Relaxed structures from a DFT study of the gas-phase protolysis HfF4 + HI → HfF3I + HF

They can include metastable forms and fragments. Learned potentials proposed many of the starting structures.

The products' complex (4 F, 1 H, 1 Hf and 1 I atoms, singlet), relaxed in ωB97X-D3(BJ):
7
pbc="F F F"
Hf 0.619 0.143 0.257
F 1.793 1.008 1.462
F 1.253 0.754 -1.424
F -1.033 -0.874 -1.192
F 0.975 -1.688 0.605
I -1.78 1.146 1.13
H -1.827 -0.49 -0.84
